Relaxed surfaces of LiAl3 (I4/mmm)

Miller indices refer to the conventional cell with roughly a = 3.9 Å, c = 8.3 Å. A slab's termination, or an adsorbate's site, needn't be the most stable one. Unless it was free, the lattice is the bulk crystal's, which may come from another functional.

A (001) slab (12 Al and 4 Li atoms), relaxed in r2SCAN with the first 8 atoms held:
16
Lattice="4.0172 0 0 0 4.0172 0 0 0 27.9906" pbc="T T F"
Al 2.009 0 11.01
Al 0 2.009 11.01
Li 0 0 13
Al 2.009 2.009 13
Al 2.009 0 14.99
Al 0 2.009 14.99
Al 0 0 16.98
Li 2.009 2.009 16.98
Al 2.009 0 7.043
Al 0 2.009 7.043
Al 0 0 9.014
Li 2.009 2.009 9.019
Al 2.009 0 18.982
Al 0 2.009 18.982
Al 2.009 2.009 20.793
Li 0 0 21.249

A (114) slab (42 Al and 14 Li atoms), relaxed in r2SCAN:
56
Lattice="5.6812 0 0 0 13.8735 0 0 0 25.4693" pbc="T T F"
Al 1.418 2.34 7.116
Al 4.263 2.34 7.116
Li 0 4.677 7.65
Li 2.841 11.419 7.707
Al 2.841 4.626 7.946
Al 0 11.809 7.999
Al 1.469 0.061 8.609
Al 4.212 0.061 8.609
Al 1.411 6.85 8.756
Al 4.27 6.85 8.756
Li 0 9.243 9.141
Li 2.841 2.236 9.55
Al 0 2.305 9.533
Al 2.841 9.116 9.575
Al 1.42 4.566 10.308
Al 4.262 4.566 10.308
Al 1.432 11.454 10.294
Al 4.249 11.454 10.294
Li 0 13.769 11.048
Al 2.841 13.796 11.101
Li 2.841 6.832 11.177
Al 0 6.868 11.17
Al 1.426 2.244 11.908
Al 4.256 2.244 11.908
Al 1.407 9.18 11.914
Al 4.274 9.18 11.914
Li 0 4.567 12.735
Al 2.841 4.567 12.735
Al 0 11.504 12.735
Li 2.841 11.504 12.735
Al 1.426 6.891 13.562
Al 4.256 6.891 13.562
Al 1.407 13.828 13.555
Al 4.274 13.828 13.555
Al 0 2.267 14.3
Li 2.841 2.303 14.293
Li 0 9.24 14.421
Al 2.841 9.213 14.369
Al 1.42 4.569 15.161
Al 4.262 4.569 15.161
Al 1.432 11.554 15.175
Al 4.249 11.554 15.175
Al 2.841 0.019 15.894
Al 0 6.83 15.937
Li 2.841 6.899 15.919
Li 0 13.766 16.328
Al 1.411 2.285 16.713
Al 4.27 2.285 16.713
Al 1.469 9.074 16.86
Al 4.212 9.074 16.86
Al 2.841 4.509 17.523
Al 0 11.199 17.47
Li 0 4.458 17.819
Li 2.841 11.589 17.762
Al 1.418 6.795 18.353
Al 4.263 6.795 18.353
